Relaxed crystal structures

Ni7GaSi16 (Fm-3m), relaxed in r2SCAN:
{"group": "Fm-3m", "cell": {"a": 10.935}, "sites": [["Ni", "4a", 0, 0, 0], ["Ni", "24d", 0, 0.25, 0.25], ["Ga", "4b", 0.5, 0.5, 0.5], ["Si", "32f", 0.1242, 0.1242, 0.1242], ["Si", "32f", 0.3686, 0.3686, 0.3686]]}

VNi7Si16 (Fm-3m), relaxed in r2SCAN:
{"group": "Fm-3m", "cell": {"a": 10.837}, "sites": [["V", "4a", 0, 0, 0], ["Ni", "4b", 0.5, 0.5, 0.5], ["Ni", "24d", 0, 0.25, 0.25], ["Si", "32f", 0.1264, 0.1264, 0.1264], ["Si", "32f", 0.3743, 0.3743, 0.3743]]}

Ni7Si16As (Fm-3m), relaxed in r2SCAN:
{"group": "Fm-3m", "cell": {"a": 10.961}, "sites": [["Ni", "4a", 0, 0, 0], ["Ni", "24d", 0, 0.25, 0.25], ["Si", "32f", 0.124, 0.124, 0.124], ["Si", "32f", 0.3663, 0.3663, 0.3663], ["As", "4b", 0.5, 0.5, 0.5]]}

Ni7InSi16 (Fm-3m), relaxed in r2SCAN:
{"group": "Fm-3m", "cell": {"a": 11.06}, "sites": [["Ni", "4a", 0, 0, 0], ["Ni", "24d", 0, 0.25, 0.25], ["In", "4b", 0.5, 0.5, 0.5], ["Si", "32f", 0.1238, 0.1238, 0.1238], ["Si", "32f", 0.3633, 0.3633, 0.3633]]}

Ni7GeSi16 (Fm-3m), relaxed in r2SCAN:
{"group": "Fm-3m", "cell": {"a": 10.943}, "sites": [["Ni", "4a", 0, 0, 0], ["Ni", "24d", 0, 0.25, 0.25], ["Ge", "4b", 0.5, 0.5, 0.5], ["Si", "32f", 0.1241, 0.1241, 0.1241], ["Si", "32f", 0.3677, 0.3677, 0.3677]]}

Ni7RhSi16 (Fm-3m), relaxed in r2SCAN:
{"group": "Fm-3m", "cell": {"a": 10.831}, "sites": [["Ni", "4a", 0, 0, 0], ["Ni", "24d", 0, 0.25, 0.25], ["Rh", "4b", 0.5, 0.5, 0.5], ["Si", "32f", 0.1254, 0.1254, 0.1254], ["Si", "32f", 0.3724, 0.3724, 0.3724]]}

Ni7BeSi16 (Fm-3m), relaxed in r2SCAN:
{"group": "Fm-3m", "cell": {"a": 10.794}, "sites": [["Ni", "4a", 0, 0, 0], ["Ni", "24d", 0, 0.25, 0.25], ["Be", "4b", 0.5, 0.5, 0.5], ["Si", "32f", 0.1248, 0.1248, 0.1248], ["Si", "32f", 0.3753, 0.3753, 0.3753]]}
